Relaxed structures from a DFT study of Fe on Si's site at the 90° Shockley partial in Si (Fd-3m)

They can include metastable forms and reference structures, such as a clean host or a free molecule. Learned potentials proposed many of the starting structures, and made any amorphous part.

The defect in the dipole's cell (FeSi575, charge -2, net moment 2 μB), relaxed in r2SCAN:
576
Lattice="18.8602 -18.9094 0.0129 21.0645 18.9094 -0.0214 0 0 15.3992" pbc="T T T"
Si 19.632 -16.152 0.024
Si 21.821 -15.353 0.023
Si 15.068 -12.993 0.019
Si 21.733 -12.997 0.015
Si 17.289 -12.202 0.019
Si 23.918 -12.17 0.012
Si 10.55 -9.863 0.016
Si 17.263 -9.835 0.014
Si 23.892 -9.831 0.007
Si 19.488 -9.051 0.011
Si 19.524 -6.689 0.011
Si 28.323 -5.969 0.009
Si 8.255 -5.886 0.012
Si 15.072 -5.892 0.006
Si 21.752 -5.901 0.008
Si 28.353 -3.641 0.019
Si 34.748 -3.588 0.016
Si 8.18 -3.512 0.001
Si 15.172 -3.527 0.004
Si 21.866 -3.541 0.008
Si 3.667 -2.761 0.025
Si 17.447 -2.753 0.004
Si 24.102 -2.754 0.003
Si 17.752 -0.404 0.013
Si 36.594 -0.404 0.021
Si 1.066 0.393 0.043
Si 19.996 0.396 -0.003
Si 34.334 0.359 0.03
Si 20.277 2.747 0.006
Si 34 2.728 0.033
Si 7.339 2.788 0.003
Si 13.749 2.894 0.016
Si 22.533 3.534 0.01
Si 36.213 3.548 0.005
Si 15.959 3.607 0.006
Si 29.383 5.79 0.024
Si 16.018 5.943 0.008
Si 22.63 5.894 0.005
Si 31.616 6.649 0.005
Si 18.229 6.714 0.003
Si 24.879 6.661 0.012
Si 24.897 9.032 0.006
Si 11.64 9.062 -0.012
Si 18.243 9.062 0.007
Si 13.842 9.837 0.021
Si 27.132 9.819 0.018
Si 20.453 9.85 0.001
Si 20.41 12.208 0.001
Si 27.1 12.197 0.004
Si 15.99 12.977 0.001
Si 22.622 12.992 -0.001
Si 22.521 15.352 0
Si 18.058 16.147 0.004
Si 30.533 -2.835 0.07
Si 3.334 -0.401 0.088
Si 7.626 0.425 0.075
Si 29.412 3.387 0.092
Si 13.804 12.172 0.054
Si 13.352 0.612 0.263
Si 30.754 -0.509 0.441
Si 11.137 0.615 1.255
Si 11.719 -3.424 1.807
Si 32.987 -0.516 1.796
Si 10.581 2.866 1.76
Si 16.31 -16.143 1.948
Si 18.513 -15.347 1.949
Si 18.418 -12.99 1.942
Si 25.023 -12.963 1.923
Si 13.912 -12.223 1.943
Si 20.626 -12.201 1.938
Si 13.907 -9.841 1.932
Si 20.596 -9.845 1.934
Si 27.184 -9.822 1.905
Si 29.401 -9.095 1.925
Si 9.432 -9.044 1.945
Si 16.141 -9.047 1.941
Si 22.804 -9.046 1.934
Si 29.388 -6.777 1.93
Si 16.175 -6.675 1.941
Si 22.838 -6.697 1.931
Si 9.433 -6.639 1.931
Si 18.421 -5.899 1.937
Si 25.052 -5.916 1.923
Si 11.686 -5.823 1.87
Si 25.155 -3.568 1.922
Si 18.529 -3.537 1.939
Si 27.365 -2.793 1.95
Si 33.653 -2.79 1.934
Si 14.058 -2.699 1.908
Si 20.781 -2.749 1.929
Si 28.019 -0.517 1.923
Si 21.075 -0.399 1.912
Si 23.354 0.376 1.861
Si 37.672 0.403 1.928
Si 23.657 2.727 1.917
Si 4.072 2.758 1.937
Si 16.976 2.757 1.935
Si 19.205 3.546 1.931
Si 25.962 3.455 1.918
Si 32.741 3.46 1.93
Si 6.224 3.604 1.907
Si 12.716 3.73 1.92
Si 26.012 5.839 1.921
Si 32.751 5.843 1.927
Si 19.303 5.902 1.928
Si 12.737 6.037 1.929
Si 14.95 6.745 1.932
Si 21.53 6.693 1.927
Si 8.341 6.765 1.861
Si 28.273 9.009 1.937
Si 14.947 9.074 1.941
Si 21.555 9.054 1.927
Si 23.783 9.838 1.926
Si 17.145 9.86 1.928
Si 17.096 12.206 1.928
Si 23.749 12.205 1.926
Si 19.292 12.997 1.924
Si 25.974 13.004 1.928
Si 19.182 15.349 1.919
Si 21.374 16.143 1.92
Si 21.05 18.502 1.932
Si 31.561 -5.959 1.999
Si 31.499 -3.623 2.048
Si 4.824 -3.538 1.952
Si 7.05 -2.709 1.958
Si 14.536 -0.372 2.009
Si 4.469 0.41 2.006
Si 16.756 0.402 1.959
Si 30.542 2.462 1.991
Si 28.274 6.605 1.96
Si 6.784 -0.342 2.11
Fe 30.25 0.167 2.447
Si 11.235 -0.342 3.465
Si 26.659 0.298 3.704
Si 34.197 0.356 3.699
Si 9.47 3.682 3.695
Si 26.091 -9.066 3.838
Si 12.776 -9.027 3.849
Si 26.1 -6.738 3.849
Si 12.793 -6.629 3.827
Si 21.864 -3.547 3.848
Si 24.092 -2.758 3.838
Si 10.656 -2.649 3.755
Si 24.39 -0.41 3.79
Si 36.521 -0.404 3.797
Si 33.976 2.727 3.825
Si 13.691 2.783 3.826
Si 22.546 3.53 3.837
Si 36.202 3.534 3.846
Si 22.641 5.895 3.844
Si 9.452 6.006 3.763
Si 18.211 6.692 3.85
Si 24.893 6.666 3.838
Si 18.232 9.045 3.847
Si 24.915 9.046 3.844
Si 20.442 9.839 3.85
Si 20.401 12.197 3.847
Si 27.143 12.244 3.847
Si 22.611 12.983 3.847
Si 22.503 15.341 3.842
Si 18.067 16.157 3.836
Si 19.64 -16.147 3.873
Si 21.827 -15.345 3.873
Si 15.065 -13.006 3.862
Si 21.733 -12.994 3.864
Si 17.287 -12.212 3.866
Si 23.925 -12.196 3.858
Si 10.548 -9.872 3.867
Si 23.892 -9.852 3.855
Si 17.264 -9.846 3.86
Si 19.488 -9.059 3.859
Si 19.526 -6.698 3.856
Si 28.314 -6.025 3.857
Si 15.055 -5.866 3.864
Si 21.75 -5.904 3.853
Si 8.319 -5.806 3.865
Si 28.335 -3.718 3.862
Si 34.761 -3.573 3.856
Si 15.131 -3.49 3.869
Si 8.305 -3.391 3.856
Si 3.642 -2.769 3.866
Si 17.426 -2.74 3.864
Si 3.319 -0.408 3.874
Si 17.736 -0.391 3.918
Si 1.083 0.401 3.851
Si 13.435 0.425 3.9
Si 20.011 0.395 3.865
Si 27.064 2.641 3.855
Si 20.289 2.747 3.851
Si 7.296 2.89 3.857
Si 29.413 3.335 3.892
Si 15.908 3.556 3.854
Si 29.378 5.761 3.902
Si 15.995 5.909 3.855
Si 31.609 6.637 3.854
Si 11.644 6.773 3.85
Si 11.636 9.093 3.855
Si 13.847 9.84 3.866
Si 27.155 9.849 3.852
Si 13.815 12.168 3.885
Si 15.993 12.988 3.853
Si 30.436 -2.763 3.997
Si 7.7 0.6 4.125
Si 29.855 -0.521 4.619
Si 9.905 0.605 5.126
Si 27.68 -0.618 5.58
Si 10.448 2.849 5.628
Si 11.708 -3.433 5.741
Si 33.391 -0.416 5.745
Si 23.349 0.391 5.734
Si 37.672 0.395 5.715
Si 25.919 3.495 5.745
Si 8.357 6.747 5.713
Si 16.295 -16.152 5.792
Si 18.503 -15.359 5.798
Si 18.412 -12.999 5.793
Si 25.024 -12.947 5.796
Si 13.937 -12.205 5.787
Si 20.62 -12.21 5.79
Si 20.587 -9.855 5.787
Si 13.915 -9.829 5.772
Si 27.196 -9.829 5.757
Si 22.793 -9.063 5.779
Si 29.401 -9.063 5.792
Si 9.428 -9.048 5.79
Si 16.15 -9.045 5.783
Si 16.183 -6.678 5.778
Si 22.816 -6.718 5.78
Si 29.4 -6.742 5.798
Si 9.43 -6.647 5.788
Si 31.595 -5.972 5.829
Si 18.427 -5.902 5.779
Si 25.023 -5.948 5.773
Si 11.678 -5.83 5.765
Si 4.808 -3.555 5.781
Si 25.087 -3.615 5.775
Si 31.553 -3.643 5.848
Si 18.54 -3.543 5.776
Si 27.29 -2.899 5.771
Si 33.687 -2.778 5.788
Si 7.019 -2.711 5.772
Si 14.019 -2.694 5.817
Si 20.791 -2.749 5.772
Si 21.098 -0.4 5.774
Si 4.31 0.405 5.824
Si 16.6 0.408 5.842
Si 23.634 2.742 5.766
Si 4.077 2.77 5.785
Si 16.965 2.751 5.78
Si 19.202 3.539 5.772
Si 32.852 3.507 5.79
Si 6.234 3.627 5.801
Si 12.662 3.582 5.753
Si 12.706 5.928 5.759
Si 19.302 5.899 5.773
Si 25.993 5.868 5.768
Si 32.782 5.881 5.776
Si 28.248 6.644 5.786
Si 14.916 6.703 5.777
Si 21.532 6.683 5.768
Si 14.93 9.046 5.785
Si 21.555 9.046 5.771
Si 28.261 9.034 5.783
Si 17.138 9.829 5.77
Si 23.783 9.826 5.769
Si 17.101 12.174 5.762
Si 23.744 12.193 5.768
Si 19.291 12.992 5.769
Si 25.966 12.989 5.769
Si 19.189 15.35 5.76
Si 21.382 16.145 5.767
Si 21.082 18.51 5.75
Si 6.52 -0.376 5.884
Si 14.275 -0.333 5.945
Si 30.639 2.659 5.879
Si 31.217 0.359 6.251
Si 9.809 -0.374 7.314
Si 10.403 -2.682 7.598
Si 24.436 -0.409 7.642
Si 26.739 0.326 7.551
Si 34.5 0.367 7.634
Si 9.465 3.673 7.588
Si 9.443 5.995 7.639
Si 19.639 -16.15 7.722
Si 21.827 -15.35 7.722
Si 15.069 -12.997 7.717
Si 21.738 -12.993 7.715
Si 17.29 -12.203 7.719
Si 23.923 -12.164 7.712
Si 10.547 -9.867 7.717
Si 17.261 -9.837 7.713
Si 23.9 -9.822 7.707
Si 12.783 -9.052 7.698
Si 19.486 -9.052 7.711
Si 26.107 -9.039 7.683
Si 12.813 -6.666 7.676
Si 19.519 -6.691 7.71
Si 26.129 -6.699 7.695
Si 8.253 -5.884 7.711
Si 15.07 -5.894 7.705
Si 21.746 -5.902 7.705
Si 28.342 -5.931 7.718
Si 28.386 -3.586 7.723
Si 34.793 -3.627 7.684
Si 8.177 -3.511 7.7
Si 15.171 -3.528 7.703
Si 21.852 -3.542 7.706
Si 3.667 -2.761 7.721
Si 17.447 -2.754 7.701
Si 24.084 -2.755 7.694
Si 17.757 -0.404 7.707
Si 36.711 -0.406 7.682
Si 1.073 0.395 7.734
Si 20.002 0.396 7.683
Si 20.277 2.748 7.7
Si 27.029 2.686 7.664
Si 34.012 2.706 7.717
Si 7.339 2.788 7.702
Si 13.752 2.893 7.714
Si 29.34 3.428 7.727
Si 22.533 3.534 7.693
Si 36.22 3.547 7.711
Si 15.962 3.606 7.703
Si 29.36 5.824 7.715
Si 16.019 5.943 7.702
Si 22.628 5.895 7.698
Si 31.608 6.641 7.699
Si 11.648 6.738 7.68
Si 18.231 6.713 7.699
Si 24.877 6.662 7.696
Si 24.895 9.033 7.7
Si 11.644 9.059 7.685
Si 18.244 9.062 7.699
Si 13.848 9.831 7.715
Si 20.455 9.848 7.696
Si 27.129 9.823 7.708
Si 13.818 12.165 7.738
Si 20.411 12.205 7.694
Si 27.097 12.2 7.701
Si 16.013 12.948 7.688
Si 22.623 12.99 7.695
Si 22.521 15.35 7.693
Si 18.091 16.137 7.693
Si 30.598 -2.838 7.831
Si 3.338 -0.401 7.783
Si 7.622 0.425 7.775
Si 13.356 0.611 7.962
Si 31.156 -0.608 8.406
Si 11.14 0.614 8.953
Si 33.342 -0.603 9.415
Si 11.719 -3.423 9.506
Si 10.583 2.865 9.458
Si 16.323 -16.144 9.647
Si 18.523 -15.346 9.648
Si 18.422 -12.989 9.641
Si 25.023 -12.964 9.622
Si 13.894 -12.256 9.64
Si 20.629 -12.199 9.638
Si 13.891 -9.863 9.631
Si 20.597 -9.843 9.633
Si 27.186 -9.825 9.603
Si 16.131 -9.062 9.64
Si 29.405 -9.101 9.621
Si 9.429 -9.04 9.643
Si 22.805 -9.044 9.632
Si 29.398 -6.783 9.625
Si 16.166 -6.686 9.641
Si 22.833 -6.693 9.629
Si 9.432 -6.636 9.631
Si 18.412 -5.906 9.636
Si 25.048 -5.912 9.62
Si 11.685 -5.822 9.569
Si 25.136 -3.56 9.621
Si 18.519 -3.542 9.639
Si 33.743 -2.899 9.636
Si 20.769 -2.751 9.628
Si 27.353 -2.792 9.647
Si 14.06 -2.698 9.607
Si 21.049 -0.399 9.616
Si 27.59 -0.433 9.579
Si 23.317 0.388 9.57
Si 37.708 0.404 9.628
Si 23.63 2.737 9.617
Si 4.072 2.757 9.637
Si 16.98 2.758 9.634
Si 32.73 3.38 9.633
Si 19.21 3.546 9.631
Si 25.925 3.483 9.615
Si 6.224 3.603 9.607
Si 12.718 3.727 9.619
Si 32.718 5.798 9.622
Si 19.304 5.903 9.627
Si 25.993 5.861 9.621
Si 12.74 6.034 9.626
Si 14.954 6.739 9.628
Si 21.532 6.691 9.627
Si 8.342 6.763 9.56
Si 28.264 9.03 9.635
Si 14.954 9.066 9.635
Si 21.554 9.053 9.627
Si 23.783 9.835 9.626
Si 17.152 9.851 9.627
Si 17.109 12.194 9.627
Si 23.747 12.203 9.626
Si 19.302 12.989 9.624
Si 25.971 13.004 9.628
Si 19.198 15.34 9.619
Si 21.385 16.141 9.62
Si 21.075 18.502 9.634
Si 31.591 -6.017 9.706
Si 4.82 -3.538 9.652
Si 7.046 -2.709 9.658
Si 14.541 -0.371 9.708
Si 4.459 0.408 9.71
Si 16.764 0.403 9.659
Si 30.377 2.647 9.718
Si 28.253 6.632 9.652
Si 31.569 -3.694 9.755
Si 6.778 -0.343 9.811
Si 29.779 0.342 9.997
Si 11.237 -0.342 11.163
Si 34.273 0.34 11.414
Si 9.469 3.678 11.394
Si 26.087 -9.076 11.535
Si 12.775 -9.03 11.548
Si 26.089 -6.749 11.544
Si 12.792 -6.63 11.525
Si 28.303 -6.049 11.544
Si 21.849 -3.549 11.548
Si 24.075 -2.761 11.543
Si 10.656 -2.648 11.454
Si 24.305 -0.405 11.528
Si 36.569 -0.411 11.503
Si 26.527 0.358 11.493
Si 33.987 2.707 11.534
Si 13.693 2.783 11.526
Si 36.209 3.533 11.539
Si 9.451 6.002 11.461
Si 11.645 6.766 11.547
Si 24.912 9.048 11.55
Si 27.14 12.248 11.548
Si 22.502 15.34 11.55
Si 18.094 16.147 11.545
Si 19.641 -16.149 11.576
Si 21.827 -15.348 11.573
Si 15.064 -13.01 11.561
Si 21.731 -12.996 11.563
Si 17.286 -12.214 11.563
Si 23.923 -12.199 11.557
Si 10.546 -9.87 11.563
Si 23.888 -9.856 11.553
Si 17.262 -9.848 11.559
Si 19.486 -9.061 11.557
Si 19.521 -6.7 11.555
Si 15.054 -5.868 11.564
Si 21.744 -5.905 11.553
Si 8.317 -5.804 11.565
Si 28.32 -3.743 11.551
Si 34.803 -3.61 11.589
Si 15.13 -3.49 11.57
Si 8.304 -3.389 11.555
Si 3.64 -2.77 11.571
Si 17.425 -2.74 11.567
Si 3.311 -0.409 11.585
Si 17.737 -0.39 11.625
Si 1.07 0.397 11.572
Si 13.437 0.426 11.599
Si 20.014 0.395 11.583
Si 20.288 2.748 11.558
Si 26.995 2.691 11.577
Si 7.295 2.888 11.557
Si 22.545 3.532 11.553
Si 15.911 3.555 11.555
Si 29.354 5.828 11.607
Si 15.997 5.908 11.556
Si 22.638 5.897 11.551
Si 31.609 6.635 11.555
Si 18.213 6.692 11.553
Si 24.889 6.668 11.553
Si 18.233 9.045 11.554
Si 11.639 9.084 11.551
Si 13.857 9.811 11.568
Si 20.444 9.838 11.554
Si 27.151 9.855 11.557
Si 13.837 12.131 11.595
Si 20.401 12.196 11.554
Si 16.012 12.958 11.564
Si 22.611 12.982 11.551
Si 30.457 -2.885 11.681
Si 29.325 3.435 11.661
Si 7.699 0.597 11.826
Si 29.88 -0.637 12.159
Si 9.906 0.605 12.824
Si 27.709 -0.627 13.243
Si 10.447 2.848 13.328
Si 11.709 -3.432 13.439
Si 33.402 -0.422 13.434
Si 8.356 6.741 13.411
Si 16.29 -16.154 13.495
Si 18.499 -15.361 13.496
Si 18.409 -13.001 13.492
Si 25.021 -12.95 13.495
Si 13.94 -12.203 13.485
Si 20.617 -12.212 13.489
Si 20.585 -9.855 13.485
Si 13.916 -9.828 13.471
Si 27.192 -9.837 13.455
Si 22.792 -9.064 13.478
Si 29.399 -9.076 13.485
Si 9.429 -9.046 13.49
Si 16.151 -9.045 13.482
Si 29.392 -6.758 13.489
Si 16.183 -6.678 13.478
Si 22.814 -6.718 13.478
Si 9.431 -6.646 13.486
Si 31.595 -6.01 13.521
Si 18.428 -5.902 13.481
Si 25.023 -5.949 13.469
Si 11.679 -5.829 13.464
Si 4.808 -3.555 13.485
Si 25.084 -3.613 13.47
Si 18.539 -3.543 13.479
Si 27.294 -2.913 13.46
Si 33.673 -2.787 13.483
Si 7.019 -2.711 13.473
Si 14.019 -2.693 13.518
Si 20.791 -2.749 13.48
Si 21.099 -0.401 13.5
Si 4.309 0.403 13.529
Si 16.598 0.409 13.546
Si 23.354 0.389 13.501
Si 37.629 0.388 13.463
Si 23.633 2.741 13.489
Si 4.075 2.768 13.486
Si 16.964 2.752 13.484
Si 19.201 3.539 13.478
Si 25.917 3.494 13.51
Si 32.858 3.513 13.487
Si 6.233 3.625 13.501
Si 12.662 3.582 13.453
Si 12.705 5.928 13.46
Si 19.301 5.9 13.477
Si 25.992 5.868 13.489
Si 32.785 5.885 13.478
Si 14.918 6.699 13.482
Si 21.531 6.684 13.476
Si 28.245 6.651 13.521
Si 14.932 9.039 13.497
Si 21.554 9.046 13.476
Si 28.26 9.04 13.489
Si 17.137 9.829 13.481
Si 23.782 9.827 13.476
Si 17.1 12.175 13.488
Si 23.744 12.194 13.472
Si 19.289 12.994 13.479
Si 25.966 12.989 13.473
Si 19.187 15.353 13.482
Si 21.38 16.146 13.478
Si 21.053 18.507 13.475
Si 31.552 -3.692 13.559
Si 6.52 -0.376 13.587
Si 14.273 -0.332 13.646
Si 30.63 2.7 13.557
Si 31.216 0.391 13.725
Si 9.811 -0.374 15.012
Si 10.404 -2.682 15.298
Si 26.917 0.26 15.348
Si 9.465 3.673 15.287
Si 9.442 5.996 15.34
Si 26.098 -9.054 15.38
Si 12.786 -9.047 15.399
Si 12.815 -6.664 15.374
Si 26.113 -6.72 15.393
Si 24.539 -0.42 15.366
Si 27.099 2.641 15.387
Si 11.647 6.74 15.38
